Relaxed structures from a DFT study of the reaction Si-O + H2O → Si-OH + H-O of one molecule with one Si-O bond in amorphous SiO2 with one OH group to six Si (modelled as Si36O75H6)

They can include metastable forms, forms that only their symmetry keeps from distorting, and reference structures, such as a clean host or a free molecule. Many lattices were held, and may come from another functional. Learned potentials proposed many of the starting structures, and made any amorphous part.

A cell of the film after the gas was taken out (6 H, 75 O and 36 Si atoms), relaxed in r2SCAN+rVV10:
117
Lattice="12.1212 -0.1404 -0.359 -0.1419 11.7578 -0.3131 -0.3611 -0.3112 11.8695" pbc="T T T"
O 7.964 0.94 -0.173
O 9.273 9.645 -0.186
O 0.419 0.062 0.025
Si 1.931 0.6 0.203
Si 7.617 4.37 0.21
O 10.511 1.434 0.283
O 8.806 3.355 0.602
O 7.946 5.901 0.579
O 1.778 2.111 0.745
Si 9.005 1.754 0.758
Si 2.23 3.652 0.766
O 6.285 3.815 0.919
O 2.531 11.36 0.936
O 3.456 7.688 1.183
O 3.728 3.635 1.345
Si 9.756 9.301 1.316
O 11.372 9.299 1.353
O 1.289 4.615 1.664
O 9.355 7.797 1.749
Si 5.103 4.205 1.927
Si 8.029 6.884 1.868
O 6.818 7.975 1.897
O 5.029 5.802 2.045
O 8.854 1.271 2.286
O 0.45 7.096 2.26
O 9.132 10.403 2.313
Si 3.966 6.927 2.511
Si 2.107 10.971 2.463
Si 0.229 8.634 2.715
O 1.634 9.435 2.667
Si 1.212 5.771 2.797
O 5.765 10.248 2.793
O 1.027 0.203 3.141
O 8.054 5.89 3.142
O 2.712 6.22 3.245
Si 6.133 8.721 3.158
Si 9.287 0.106 3.334
O 5.431 3.561 3.354
O 3.351 11.176 3.448
O 4.747 7.936 3.504
O 5.613 0.979 3.787
O 11.671 8.519 3.827
Si 4.922 11.231 3.77
O 10.785 0.367 3.892
O 0.357 2.57 4.075
O 0.408 5.197 4.068
H 7.966 6.173 4.06
Si 0.199 0.978 4.274
O 3.32 2.333 4.262
Si 4.942 2.371 4.301
O 7.157 8.709 4.405
H 7.473 0.685 4.453
O 8.258 0.127 4.581
H 2.862 1.903 4.999
Si 0.233 3.896 4.993
O 10.868 3.706 5.295
Si 11.171 8.715 5.34
O 5.06 10.838 5.33
O 9.581 9.063 5.416
O 0.866 0.619 5.714
Si 8.041 8.679 5.741
O 5.502 2.626 5.785
H 5.92 10.726 5.76
O 1.353 3.959 6.163
O 7.964 7.136 6.249
O 11.454 7.353 6.165
O -0.089 10.039 6.367
O 4.715 5.034 6.701
Si 0.397 11.522 6.735
Si 10.383 4.028 6.801
O 8.932 4.743 6.809
O 7.366 9.677 6.848
Si 4.867 3.452 7.012
H 5.345 5.636 7.125
O 3.385 2.823 7.32
O 11.499 5.039 7.433
O 11.468 0.331 7.53
Si 8.46 6.169 7.452
Si 1.944 3.529 7.602
Si 11.314 6.632 7.607
O 10.37 2.708 7.724
O 1.89 -0.213 7.939
O 9.784 6.827 8.139
O 5.889 3.212 8.236
Si 11.558 1.762 8.282
O 0.893 2.529 8.319
O 7.204 6.005 8.444
Si 7.195 9.804 8.467
O 2.25 4.732 8.652
O 7.051 11.366 8.935
O 0.275 7.324 9.009
O 5.859 9.043 9.003
O 3.55 10.229 8.953
O 8.491 9.081 9.114
Si 2.107 10.921 9.068
H 7.235 5.378 9.189
O 0.928 9.852 9.359
Si 5.662 3.153 9.82
O 11.376 1.547 9.868
O 9.86 11.072 9.905
Si 4.688 9.661 9.95
Si 2.868 4.689 10.147
Si 0.349 8.537 10.078
O 4.277 3.886 10.192
O 10.953 8.66 10.195
Si 9.583 9.51 10.223
O 5.667 1.605 10.269
O 6.925 3.973 10.477
O 2.289 0.235 10.612
Si 6.499 0.259 10.588
O 3.112 6.186 10.674
O 5.335 10.878 10.821
Si 10.922 0.421 10.934
O 4.019 8.593 10.94
O 1.84 3.92 11.127
O 1.378 8.114 11.251
Si 2.895 7.567 11.473

A cell of the film with the gas or its products, at a minimum along the reaction's path (8 H, 76 O and 36 Si atoms), relaxed in r2SCAN+rVV10:
120
Lattice="11.6697 0.0801 -0.1627 0.0801 11.7104 -0.3259 -0.1618 -0.3244 12.2447" pbc="T T T"
O 7.882 7.017 -0.177
O 9.609 0.204 -0.138
O 2.273 2.745 0.073
O 0.714 11.234 0.06
Si 1.979 4.306 0.239
O 1.686 8.448 0.206
Si 1.587 1.23 0.299
O 0.052 1.848 0.346
Si 5.212 2.601 0.499
O 6.809 2.597 0.677
O 9.382 2.689 0.719
O 4.697 1.075 0.771
Si 10.324 1.359 0.77
H 0.608 10.711 0.907
Si 8.248 7.089 1.387
O 4.612 3.587 1.612
O 9.665 6.319 1.65
O 2.263 0.816 1.75
O 2.223 4.753 1.784
Si 1.395 8.445 1.807
O 4.176 10.638 1.891
Si 3.823 0.505 2.032
O 8.462 8.589 2.004
O 0.564 7.112 2.145
O 0.461 9.765 2.115
O 7.023 6.388 2.216
O 10.513 0.837 2.296
Si 3.646 4.523 2.505
O 5.33 8.373 2.593
O 4.398 5.926 2.674
Si 10.877 6.674 2.681
O 2.727 8.595 2.704
Si 4.129 9.395 2.922
H 0.53 10.263 2.948
Si 5.672 6.84 2.994
O 4.286 1.251 3.372
O 11.236 5.354 3.502
Si 9.044 8.801 3.516
O 10.356 7.856 3.672
Si 10.877 1.25 3.815
O 11.262 2.813 3.892
O 3.373 3.754 3.893
O 9.407 10.32 3.872
O 0.521 0.296 4.457
Si 3.858 2.333 4.48
Si 10.816 4.216 4.539
O 4.284 9.907 4.458
O 5.897 6.725 4.597
O 7.95 8.337 4.594
O 7.178 -0.03 4.888
O 9.656 1.016 4.852
O 9.22 4.236 4.891
Si 8.81 11.441 4.896
O 2.649 1.717 5.344
O 5.191 2.578 5.335
H 6.479 0.095 5.544
Si 7.065 7.372 5.51
Si 1.537 0.614 5.704
O 2.333 10.939 5.83
O 11.591 4.485 5.937
Si 3.873 10.41 5.94
O 7.949 6.193 6.138
Si 8.424 4.665 6.244
O 9.009 11.022 6.457
O 7.2 3.683 6.554
Si 5.641 3.32 6.684
O 6.465 8.273 6.683
O 4.722 -0.038 6.759
O 0.668 1.256 6.883
O 4.742 4.656 6.862
O 4.076 9.239 7.042
O 9.457 4.618 7.501
Si 11.079 4.632 7.466
O 2.481 5.845 7.717
Si 5.283 8.398 7.764
Si 9.837 11.318 7.812
O 5.433 2.257 7.887
O 1.113 8.186 7.884
O 11.135 10.343 7.852
Si 4.043 5.523 8.031
O 10.185 1.173 8.134
O 11.597 5.992 8.13
Si 4.845 0.789 8.183
O 4.75 6.952 8.21
Si 0.002 1.713 8.273
O -0.038 3.302 8.469
Si 1.332 6.686 8.472
Si 0.707 9.514 8.714
O 1.982 10.494 8.778
O 3.398 0.901 8.898
H 8.2 5.681 9.13
O 5.914 9.114 9.055
O 5.846 0.004 9.162
O 9.006 11.082 9.163
O 4.145 4.597 9.336
O 0.85 1.153 9.505
O 7.34 5.84 9.544
Si 2.174 0.252 9.724
Si 5.882 10.48 9.907
O 1.664 6.865 10.06
O 0.333 9.089 10.268
O 4.512 10.409 10.739
O 7.995 1.544 10.773
Si 8.367 -0.046 10.888
Si 4.329 4.408 10.913
O 7.156 10.737 10.88
Si 7.141 5.51 11.114
Si 0.723 7.709 11.092
O 2.265 0.195 11.317
O 4.716 2.853 11.257
O 11.023 7.02 11.28
O 5.551 5.354 11.413
H 4.352 11.106 11.395
O 7.917 4.124 11.48
H 0.475 10.323 11.525
O 2.937 4.797 11.631
H 11.144 6.092 11.571
H 11.357 3.73 11.944
Si 7.932 2.609 12.011
O 0.304 4.399 12.028

A cell of the film with the gas or its products, at a minimum along the reaction's path (8 H, 76 O and 36 Si atoms), relaxed in r2SCAN+rVV10:
120
Lattice="11.6697 0.0801 -0.1627 0.0801 11.7104 -0.3259 -0.1618 -0.3244 12.2447" pbc="T T T"
O 7.983 7.049 -0.116
O 9.54 0.116 -0.039
O 2.241 2.756 0.044
H 11.487 4.278 -0.041
O 1.675 8.526 0.051
O 10.28 9.031 0.235
H 9.922 9.927 0.156
Si 1.796 1.238 0.35
Si 2.059 4.341 0.263
O 0.205 1.192 0.474
Si 5.416 2.657 0.508
O 9.674 2.686 0.528
O 7.019 2.678 0.695
O 4.894 1.125 0.751
Si 10.362 1.226 0.83
Si 8.287 7.146 1.472
O 4.75 3.611 1.615
Si 1.401 8.66 1.649
O 2.486 0.735 1.728
O 2.33 4.682 1.821
O 9.725 6.435 1.758
O 0.595 10.037 1.944
O 4.481 10.652 1.868
Si 4.067 0.494 2.019
O 0.642 7.282 2.084
O 7.051 6.345 2.195
O 8.316 8.611 2.188
O 10.334 0.905 2.406
Si 3.77 4.512 2.535
O 2.793 8.73 2.502
O 4.455 5.936 2.729
Si 10.983 6.898 2.697
O 5.393 8.359 2.698
H 0.752 10.519 2.767
Si 4.199 9.422 2.892
Si 5.754 6.825 3.041
O 4.47 1.277 3.354
O 11.296 5.609 3.624
O 10.517 8.17 3.593
Si 9.062 8.877 3.612
O 11.075 3.006 3.796
Si 10.786 1.417 3.873
O 3.541 3.737 3.925
O 9.19 10.429 3.971
O 4.241 9.966 4.427
O 0.476 0.539 4.489
Si 3.988 2.299 4.493
Si 10.783 4.407 4.552
O 6.053 6.667 4.624
O 8.242 8.135 4.778
O 7.091 0.198 4.953
O 9.621 1.154 4.961
O 9.197 4.515 4.959
Si 8.708 11.611 4.966
H 6.587 1.002 5.144
O 2.744 1.69 5.296
O 5.326 2.49 5.378
Si 7.135 7.355 5.611
Si 1.555 0.682 5.706
O 2.253 10.938 5.753
O 11.604 4.439 5.95
Si 3.801 10.426 5.917
Si 8.433 4.715 6.388
O 7.801 6.186 6.493
O 8.914 11.175 6.521
O 7.282 3.613 6.636
O 6.443 8.424 6.579
Si 5.711 3.272 6.743
O 4.561 -0.013 6.833
O 4.789 4.594 6.851
O 0.838 1.346 6.972
O 4.017 9.225 6.992
Si 11.154 4.644 7.493
O 9.531 4.614 7.579
O 2.559 5.858 7.648
O 1.16 8.223 7.716
Si 5.271 8.431 7.68
O 11.164 10.392 7.667
Si 9.887 11.386 7.789
O 5.418 2.24 7.946
Si 4.109 5.523 7.989
O 10.276 1.231 8.129
O 4.853 6.936 8.079
Si 4.815 0.772 8.242
O 0.02 5.954 8.231
Si 0.098 1.76 8.337
Si 1.419 6.752 8.368
O 0.067 3.352 8.535
Si 0.694 9.523 8.576
O 1.975 10.503 8.725
O 5.882 9.097 9.008
O 5.885 -0.017 9.144
O 3.44 0.899 9.094
H 8.301 5.871 9.171
O 9.171 11.099 9.202
O 4.23 4.662 9.345
O 0.885 1.168 9.604
O 7.436 5.94 9.596
Si 2.167 0.195 9.791
O 1.803 7 9.932
Si 5.912 10.451 9.87
O 0.225 9.061 10.067
O 8.064 1.518 10.769
O 4.572 10.398 10.753
O 7.217 10.676 10.812
Si 8.413 -0.076 10.884
Si 4.437 4.44 10.915
Si 0.745 7.775 10.938
O 11.146 6.865 10.969
Si 7.259 5.553 11.152
O 4.85 2.89 11.276
H 11.367 5.983 11.33
O 2.222 0.01 11.397
O 8.071 4.157 11.446
O 5.666 5.364 11.437
H 4.466 11.096 11.414
O 3.024 4.782 11.639
H 9.847 8.206 11.696
Si 8.118 2.636 11.96
O 0.385 4.448 12.084

A cell of the film after the reaction (8 H, 76 O and 36 Si atoms), relaxed in r2SCAN+rVV10:
120
Lattice="11.6697 0.0801 -0.1627 0.0801 11.7104 -0.3259 -0.1618 -0.3244 12.2447" pbc="T T T"
H 5.069 10.297 -0.277
H 11.298 4.285 -0.09
O 7.821 7.042 -0.109
O 1.875 2.597 -0.029
O 9.573 0.201 0.09
O 1.661 8.515 0.109
Si 1.851 4.192 0.186
Si 1.401 1.123 0.467
Si 5.327 2.575 0.483
O 6.909 2.734 0.719
O 9.503 2.758 0.702
O 4.96 1.032 0.798
Si 10.146 1.318 1.15
O 0.058 1.458 1.325
O 2.462 0.536 1.54
O 4.554 3.497 1.542
Si 8.227 7.115 1.452
O 2.175 4.595 1.726
O 9.67 6.383 1.663
Si 1.309 8.617 1.692
O 4.474 10.582 1.834
O 0.328 9.894 1.911
Si 4.006 0.428 1.961
O 0.573 7.221 2.098
O 8.416 8.61 2.1
O 7.019 6.35 2.25
Si 3.612 4.444 2.442
O 4.368 5.847 2.596
O 5.265 8.274 2.607
O 2.659 8.796 2.577
O 9.837 0.868 2.672
Si 10.915 6.749 2.663
H 0.407 10.446 2.703
Si 4.134 9.383 2.878
Si 5.633 6.75 2.995
O 4.246 1.203 3.341
O 11.258 5.391 3.455
Si 9.036 8.781 3.613
O 10.411 7.922 3.673
O 3.377 3.717 3.853
Si 10.599 1.277 4.049
O 10.98 2.843 3.984
O 9.303 10.278 4.124
Si 3.813 2.285 4.448
O 4.247 9.886 4.418
O 0.333 0.366 4.49
Si 10.723 4.332 4.533
O 5.841 6.619 4.598
O 8.002 8.101 4.628
O 9.137 4.534 4.884
O 7.076 -0.088 5.094
O 9.548 0.989 5.242
Si 8.69 11.387 5.158
O 2.552 1.709 5.255
O 5.118 2.505 5.349
Si 6.967 7.311 5.539
H 6.329 -0.044 5.712
Si 1.442 0.628 5.68
O 2.294 10.962 5.756
O 11.536 4.544 5.917
Si 3.817 10.393 5.892
Si 8.35 4.712 6.298
O 7.695 6.175 6.405
O 7.21 3.6 6.482
O 6.331 8.38 6.543
O 4.785 -0.142 6.723
Si 5.653 3.243 6.669
O 8.864 10.975 6.728
O 0.645 1.267 6.911
O 4.757 4.577 6.892
O 3.952 9.231 7.02
O 9.428 4.632 7.509
Si 11.051 4.669 7.456
O 2.492 5.793 7.749
Si 5.207 8.422 7.691
O 1.212 8.195 7.85
O 11.199 10.363 7.758
O 5.539 2.152 7.868
Si 9.894 11.306 7.932
Si 4.065 5.494 8.029
Si 4.782 0.753 8.115
O 11.588 6.038 8.089
O 4.757 6.944 8.126
O 10.216 1.168 8.233
Si 0.016 1.747 8.31
O 3.229 0.982 8.461
O -0.057 3.341 8.453
Si 1.346 6.69 8.458
Si 0.738 9.516 8.676
O 2 10.517 8.799
O 5.889 9.142 8.964
H 8.061 5.94 9.181
O 5.483 -0.018 9.348
O 4.224 4.615 9.362
O 9.251 11.051 9.385
O 0.924 1.256 9.54
Si 2.237 0.328 9.579
O 7.2 5.919 9.618
Si 5.87 10.406 9.96
O 1.634 6.849 10.055
O 0.219 9.025 10.138
O 8.053 1.522 10.849
O 7.197 10.721 10.835
Si 4.331 4.324 10.926
H 3.594 11.314 10.919
Si 8.442 -0.059 11.012
O 2.967 0.395 11.015
Si 0.663 7.74 11.035
O 4.674 10.094 11.034
O 4.781 2.779 11.236
Si 7.096 5.526 11.18
O 10.976 7.043 11.27
O 0.786 11.374 11.347
O 7.984 4.171 11.444
O 5.52 5.271 11.528
O 2.861 4.571 11.559
H 11.126 6.13 11.585
H -0.024 10.9 11.576
Si 8.024 2.669 12.016
O 0.209 4.438 12.036

A cell of the film with the gas or its products, at a minimum along the reaction's path (8 H, 76 O and 36 Si atoms), relaxed in r2SCAN+rVV10:
120
Lattice="12.1212 -0.1404 -0.359 -0.1419 11.7578 -0.3131 -0.3611 -0.3112 11.8695" pbc="T T T"
O 7.956 0.989 -0.226
O 9.286 9.532 -0.189
O 0.461 0.045 0.054
Si 1.969 0.606 0.2
Si 7.639 4.332 0.211
O 10.512 1.359 0.333
O 8.843 3.334 0.611
O 7.97 5.864 0.579
O 1.801 2.126 0.703
Si 9.003 1.728 0.76
Si 2.261 3.662 0.793
O 6.315 3.764 0.926
O 2.59 11.39 0.942
O 3.518 7.605 1.161
Si 9.78 9.232 1.32
O 11.396 9.253 1.34
O 3.754 3.608 1.385
O 1.305 4.576 1.723
O 9.402 7.731 1.786
Si 8.07 6.824 1.881
O 6.866 7.92 1.917
Si 5.147 4.146 1.96
O 5.086 5.743 2.093
O 8.802 1.209 2.271
O 0.48 7.063 2.303
O 9.144 10.348 2.293
Si 4.014 6.876 2.516
Si 2.155 10.957 2.455
O 1.675 9.415 2.602
Si 0.274 8.616 2.703
Si 1.248 5.742 2.846
O 5.832 10.194 2.817
O 8.093 5.805 3.137
O 1.077 0.182 3.159
Si 6.18 8.664 3.177
Si 9.29 0.055 3.309
O 2.752 6.196 3.258
O 5.487 3.481 3.375
O 3.399 11.11 3.447
O 4.782 7.901 3.501
O 10.797 0.333 3.826
O 5.66 0.911 3.795
O 11.74 8.555 3.824
Si 4.966 11.168 3.784
O 0.351 2.546 4.083
O 0.471 5.172 4.137
H 8.021 6.072 4.06
Si 0.207 0.95 4.266
O 3.357 2.255 4.256
Si 4.981 2.295 4.322
O 7.201 8.619 4.43
H 7.496 0.6 4.469
O 8.296 0.059 4.584
H 2.893 1.851 5.003
Si 0.259 3.853 5.032
O 10.888 3.702 5.33
Si 11.24 8.672 5.341
O 5.091 10.775 5.345
O 9.634 8.948 5.429
O 0.833 0.592 5.723
O 5.5 2.49 5.834
Si 8.087 8.633 5.763
H 5.948 10.658 5.777
O 11.601 7.302 6.123
O 1.365 3.836 6.213
O 4.4 4.83 6.29
O 7.941 7.118 6.361
O -0.091 10.016 6.412
H 4.557 5.754 6.622
H 5.994 7.099 6.632
Si 10.43 4.023 6.845
O 7.419 9.666 6.843
Si 0.391 11.505 6.755
Si 4.779 3.425 6.941
O 8.989 4.759 6.893
O 5.062 7.257 6.855
O 3.388 2.669 7.408
O 11.569 5.019 7.463
O 11.471 0.312 7.564
Si 8.555 6.187 7.554
Si 11.437 6.623 7.583
Si 1.972 3.436 7.654
H 5.105 7.687 7.724
O 10.397 2.701 7.763
O 1.899 -0.225 7.937
O 9.916 6.896 8.092
O 5.814 3.497 8.186
Si 11.56 1.734 8.334
O 0.906 2.492 8.424
Si 7.247 9.796 8.461
O 2.315 4.674 8.657
O 7.416 6.078 8.669
O 3.541 10.18 8.947
O 7.12 11.357 8.904
O 0.388 7.321 8.994
O 5.88 9.061 8.994
O 8.521 9.044 9.111
Si 2.114 10.911 9.066
H 7.375 5.356 9.32
O 0.921 9.866 9.376
Si 5.676 3.219 9.758
O 11.342 1.509 9.912
Si 4.706 9.689 9.953
O 9.893 11.001 9.955
O 5.732 1.633 10.062
Si 0.4 8.52 10.083
Si 2.912 4.702 10.162
O 10.993 8.59 10.2
Si 9.617 9.433 10.235
O 4.298 3.869 10.28
Si 6.529 0.304 10.504
O 6.958 3.957 10.473
O 2.32 0.226 10.606
O 3.184 6.231 10.586
O 5.341 10.95 10.754
Si 10.936 0.368 10.979
O 4.087 8.626 10.981
O 1.871 4.015 11.188
O 1.446 8.124 11.253
Si 2.962 7.565 11.463

A cell of the film with the gas or its products, at a minimum along the reaction's path (8 H, 76 O and 36 Si atoms), relaxed in r2SCAN+rVV10:
120
Lattice="12.1212 -0.1404 -0.359 -0.1419 11.7578 -0.3131 -0.3611 -0.3112 11.8695" pbc="T T T"
O 7.975 0.987 -0.23
O 9.304 9.569 -0.207
O 0.475 0.044 0.03
Si 1.989 0.584 0.189
Si 7.657 4.354 0.169
O 10.538 1.391 0.298
O 7.988 5.884 0.543
O 8.856 3.351 0.57
Si 9.028 1.747 0.734
O 1.829 2.105 0.694
Si 2.28 3.646 0.751
O 6.328 3.792 0.877
O 2.589 11.364 0.941
O 3.544 7.659 1.177
O 3.774 3.607 1.341
Si 9.782 9.257 1.306
O 11.397 9.268 1.352
O 1.328 4.579 1.668
O 9.392 7.757 1.761
Si 5.162 4.153 1.919
Si 8.073 6.833 1.855
O 6.855 7.913 1.902
O 5.082 5.748 2.069
O 8.845 1.243 2.253
O 0.482 7.062 2.252
O 9.143 10.375 2.275
Si 4.02 6.882 2.511
Si 2.145 10.948 2.457
O 1.665 9.41 2.625
Si 0.266 8.603 2.7
Si 1.249 5.739 2.797
O 5.804 10.177 2.785
O 1.072 0.186 3.146
O 8.108 5.809 3.105
O 2.747 6.199 3.231
Si 6.181 8.658 3.167
Si 9.3 0.08 3.295
O 5.515 3.47 3.323
O 4.796 7.878 3.524
O 3.385 11.107 3.456
O 5.652 0.899 3.741
O 10.803 0.337 3.839
O 11.736 8.49 3.825
Si 4.96 11.162 3.756
H 7.968 6.061 4.026
O 0.353 2.551 4.078
O 0.457 5.172 4.079
O 3.364 2.278 4.199
Si 0.213 0.955 4.262
Si 4.988 2.291 4.267
H 7.482 0.628 4.414
O 7.214 8.644 4.407
O 8.284 0.097 4.553
H 2.893 1.884 4.947
Si 0.255 3.874 5.005
O 10.887 3.728 5.311
Si 11.236 8.671 5.339
O 5.116 10.769 5.318
O 9.641 8.995 5.413
O 0.86 0.6 5.711
Si 8.097 8.64 5.745
H 5.988 10.718 5.735
O 5.511 2.464 5.78
O 1.373 3.892 6.178
O 4.585 4.86 6.224
O 11.557 7.318 6.166
O 7.995 7.124 6.318
O -0.051 10.013 6.369
Si 0.425 11.499 6.736
Si 10.423 4.019 6.832
H 4.561 5.688 6.777
O 7.428 9.675 6.825
Si 4.829 3.424 6.887
O 8.973 4.739 6.898
O 3.407 2.726 7.346
O 11.556 5.012 7.464
Si 8.534 6.184 7.52
O 11.507 0.297 7.553
Si 1.984 3.471 7.613
Si 11.406 6.612 7.616
H 4.559 7.776 7.551
O 1.793 11.521 7.606
O 10.411 2.679 7.725
O 4.678 6.866 7.851
O 5.85 3.452 8.146
O 9.884 6.849 8.143
H 5.587 6.82 8.208
Si 11.591 1.733 8.3
O 0.929 2.5 8.363
Si 7.281 9.821 8.443
O 2.32 4.7 8.629
O 7.34 6.091 8.599
O 3.568 10.15 8.922
O 7.147 11.383 8.889
O 0.369 7.295 9.023
O 5.932 9.084 8.993
Si 2.142 10.888 9.046
O 8.561 9.07 9.084
H 7.335 5.398 9.287
O 0.942 9.843 9.332
Si 5.698 3.222 9.725
O 11.391 1.524 9.884
Si 4.739 9.678 9.938
O 9.913 11.03 9.928
O 5.751 1.646 10.07
Si 2.921 4.705 10.133
Si 0.416 8.521 10.081
O 4.324 3.896 10.221
O 11.016 8.619 10.204
Si 9.642 9.464 10.22
O 6.977 3.982 10.429
Si 6.547 0.31 10.496
O 2.35 0.188 10.599
O 3.16 6.208 10.646
O 5.352 10.957 10.734
Si 10.965 0.39 10.951
O 4.123 8.61 10.963
O 1.889 3.955 11.127
O 1.473 8.153 11.249
Si 2.982 7.577 11.47

A cell of the film with the gas or its products, at a minimum along the reaction's path (8 H, 76 O and 36 Si atoms), relaxed in r2SCAN+rVV10:
120
Lattice="12.1212 -0.1404 -0.359 -0.1419 11.7578 -0.3131 -0.3611 -0.3112 11.8695" pbc="T T T"
O 9.244 9.613 -0.259
Si 1.906 0.632 0.127
O 10.491 1.432 0.276
Si 7.502 4.286 0.372
O 7.777 5.845 0.635
Si 8.978 1.74 0.733
O 1.733 2.131 0.693
O 8.773 3.344 0.674
Si 2.16 3.678 0.753
O 2.489 11.397 0.875
O 3.422 7.73 1.122
O 6.261 3.694 1.2
Si 9.708 9.257 1.248
O 3.671 3.672 1.303
O 11.323 9.264 1.273
O 1.241 4.608 1.699
O 9.29 7.757 1.671
O 6.767 8.072 1.768
Si 7.921 6.911 1.85
Si 4.99 4.238 2.014
O 4.99 5.843 1.98
O 8.793 1.202 2.235
O 0.429 7.1 2.242
O 9.094 10.358 2.256
Si 2.037 11.015 2.395
Si 3.948 6.987 2.455
Si 0.199 8.647 2.65
O 1.589 9.47 2.575
O 5.624 10.361 2.576
Si 1.2 5.792 2.803
Si 6.079 8.867 2.998
O 0.949 0.24 3.08
O 7.888 6.033 3.195
O 2.705 6.272 3.207
Si 9.239 0.053 3.29
O 4.741 8.022 3.415
O 3.26 11.239 3.399
O 5.102 3.725 3.522
Si 4.847 11.33 3.622
O 5.49 1.103 3.666
O 11.661 8.568 3.764
O 10.726 0.329 3.867
O 0.226 2.585 4.071
O 0.432 5.225 4.096
H 7.968 6.372 4.108
Si 0.128 0.984 4.243
O 7.124 9.042 4.211
H 7.481 0.758 4.419
O 3.179 2.265 4.433
Si 4.793 2.402 4.364
O 8.185 0.099 4.521
Si 0.153 3.918 4.986
H 2.788 1.689 5.106
O 10.757 3.823 5.232
O 5.054 10.923 5.174
Si 11.13 8.765 5.263
O 9.569 9.232 5.268
Si 8.026 8.808 5.516
H 5.938 10.86 5.559
O 0.82 0.615 5.673
O 8.003 7.194 5.726
O 5.461 2.565 5.825
O 11.309 7.38 6.071
O 1.24 3.903 6.19
O -0.073 10.019 6.339
H 7.411 6.831 6.41
O 4.739 5.007 6.733
Si 0.411 11.504 6.703
Si 10.333 4.039 6.776
O 7.349 9.629 6.764
Si 4.852 3.423 7.048
O 8.859 4.684 6.996
H 5.46 5.554 7.08
O 3.355 2.837 7.339
O 11.431 5.081 7.393
Si 11.237 6.682 7.523
O 11.506 0.282 7.553
O 10.422 2.66 7.598
Si 1.902 3.515 7.607
O 1.935 -0.223 7.865
O 7.092 6.281 8.049
O 9.745 6.89 8.138
Si 11.563 1.739 8.26
O 5.853 3.191 8.299
Si 8.632 5.715 8.254
O 0.918 2.485 8.371
Si 7.194 9.79 8.373
O 2.187 4.74 8.639
H 6.741 6.946 8.666
O 0.253 7.401 8.856
O 5.878 8.965 8.927
O 3.623 10.295 8.912
O 7.001 11.341 8.851
O 8.484 9.091 9.05
Si 2.156 10.952 9.014
O 1.005 9.867 9.327
O 8.865 5.001 9.671
O 11.291 1.583 9.838
Si 5.531 3.041 9.867
H 8.153 4.392 9.942
Si 4.714 9.617 9.891
O 9.803 11.096 9.88
Si 0.352 8.554 9.983
Si 2.789 4.663 10.138
O 10.965 8.715 10.111
O 5.519 1.468 10.23
O 4.133 3.756 10.206
Si 9.572 9.523 10.165
Si 6.479 0.206 10.539
O 2.294 0.279 10.55
O 6.742 3.785 10.664
O 3.141 6.142 10.653
O 3.991 8.547 10.828
O 5.424 10.755 10.812
Si 10.88 0.441 10.899
O 1.716 3.983 11.131
O 1.351 8.052 11.153
Si 2.871 7.54 11.405
O 7.593 0.676 11.596
O 0.04 -0.23 11.802

A cell of the film after the reaction (8 H, 76 O and 36 Si atoms), relaxed in r2SCAN+rVV10:
120
Lattice="12.1212 -0.1404 -0.359 -0.1419 11.7578 -0.3131 -0.3611 -0.3112 11.8695" pbc="T T T"
O 9.238 9.625 -0.231
Si 1.897 0.625 0.144
O 10.472 1.42 0.273
Si 7.515 4.296 0.402
Si 8.962 1.738 0.728
O 1.746 2.127 0.715
O 8.784 3.347 0.684
O 7.802 5.853 0.655
Si 2.18 3.671 0.769
O 2.497 11.386 0.877
O 3.394 7.735 1.13
O 3.698 3.659 1.305
O 6.291 3.709 1.264
Si 9.722 9.262 1.266
O 11.339 9.259 1.276
O 1.284 4.61 1.728
O 9.305 7.765 1.704
O 6.779 8.082 1.769
Si 7.933 6.921 1.869
Si 4.995 4.252 2.033
O 4.984 5.857 1.98
O 8.767 1.195 2.229
O 0.454 7.097 2.252
O 9.124 10.364 2.284
Si 2.051 11.006 2.399
Si 3.951 7.01 2.454
O 1.603 9.463 2.597
O 5.635 10.377 2.561
Si 0.209 8.643 2.658
Si 1.227 5.798 2.824
Si 6.096 8.886 2.994
O 0.961 0.226 3.081
O 7.873 6.046 3.214
O 2.73 6.289 3.246
Si 9.248 0.069 3.291
O 4.754 8.039 3.413
O 3.277 11.251 3.398
O 5.487 1.132 3.636
O 5.06 3.77 3.564
Si 4.868 11.351 3.606
O 10.735 0.387 3.846
O 11.657 8.556 3.764
O 0.307 2.589 4.054
O 0.468 5.23 4.123
H 7.941 6.385 4.131
Si 0.15 0.994 4.234
O 7.133 9.079 4.206
Si 4.795 2.405 4.368
O 8.206 0.102 4.535
H 7.56 0.821 4.503
O 3.186 2.268 4.478
Si 0.207 3.904 4.991
H 2.799 1.634 5.099
O 10.815 3.758 5.233
O 5.082 10.968 5.162
Si 11.124 8.759 5.263
O 9.569 9.236 5.276
Si 8.021 8.812 5.52
H 5.963 10.856 5.544
O 0.823 0.616 5.671
O 7.959 7.202 5.696
O 5.487 2.573 5.825
H 4.524 5.411 5.917
O 11.306 7.376 6.071
O 1.297 3.903 6.198
O -0.067 10.013 6.325
H 7.483 6.853 6.486
O 4.875 5.043 6.738
Si 0.41 11.496 6.696
Si 10.368 4.005 6.765
O 7.35 9.627 6.77
O 8.888 4.629 6.934
Si 4.875 3.435 7.04
O 3.392 2.853 7.371
O 11.451 5.069 7.373
Si 11.214 6.665 7.518
O 11.509 0.271 7.551
O 10.449 2.645 7.619
Si 1.919 3.505 7.63
H 6.336 5.773 7.766
O 1.928 -0.227 7.864
O 7.125 6.303 7.987
O 9.708 6.842 8.1
Si 8.606 5.65 8.198
Si 11.582 1.718 8.275
O 5.864 3.329 8.309
O 0.939 2.468 8.379
Si 7.176 9.758 8.383
O 2.198 4.739 8.652
O 0.218 7.393 8.862
O 5.83 9.008 8.919
O 3.563 10.269 8.931
O 7.025 11.328 8.852
Si 2.112 10.944 9.021
O 8.467 9.071 9.069
O 0.935 9.88 9.32
O 8.862 4.911 9.599
O 11.319 1.552 9.853
Si 5.535 3.074 9.872
H 8.137 4.348 9.924
Si 4.691 9.633 9.897
O 9.808 11.074 9.884
Si 0.32 8.55 9.984
O 5.541 1.488 10.142
O 10.937 8.684 10.135
O 4.13 3.761 10.228
Si 2.789 4.673 10.159
Si 9.55 9.504 10.179
Si 6.476 0.215 10.507
O 2.255 0.278 10.552
O 6.731 3.794 10.702
O 3.131 6.155 10.665
O 5.383 10.804 10.796
Si 10.875 0.418 10.912
O 3.991 8.57 10.866
O 1.72 3.982 11.149
O 1.345 8.068 11.141
Si 2.863 7.559 11.408
O 7.565 0.704 11.586
O 0.028 -0.239 11.85
